Relaxed surfaces of Zr3Te (I-4)

Miller indices refer to the conventional cell with roughly a = 11.4 Å, c = 5.7 Å. A slab's termination, or an adsorbate's site, needn't be the most stable one. Unless it was free, the lattice is the bulk crystal's, which may come from another functional.

A (110) slab with CO added as an adsorbate (COTe4Zr12), relaxed in r2SCAN with the first 8 atoms held:
18
Lattice="5.6647 0 0 2.8324 8.0549 0 0 0 21.4883" pbc="T T F"
Te 4.086 6.111 6.402
Zr 5.809 3.776 6.63
Zr 6.959 6.63 6.699
Zr 1.457 0.914 7.079
Te 4.266 1.438 7.237
Zr 2.671 3.931 7.989
Zr 2.868 7.248 9.207
Zr 5.874 5.522 9.338
Zr 5.893 2.539 9.672
Zr 2.883 0.874 9.825
Zr 2.742 4.139 10.981
Te 4.45 6.831 11.616
Zr 7.313 6.921 12.156
Zr 1.395 1.602 12.422
Zr 5.519 4.304 12.394
Te 4.226 1.755 12.659
C 1.837 4.998 12.97
O 1.776 3.638 13.139
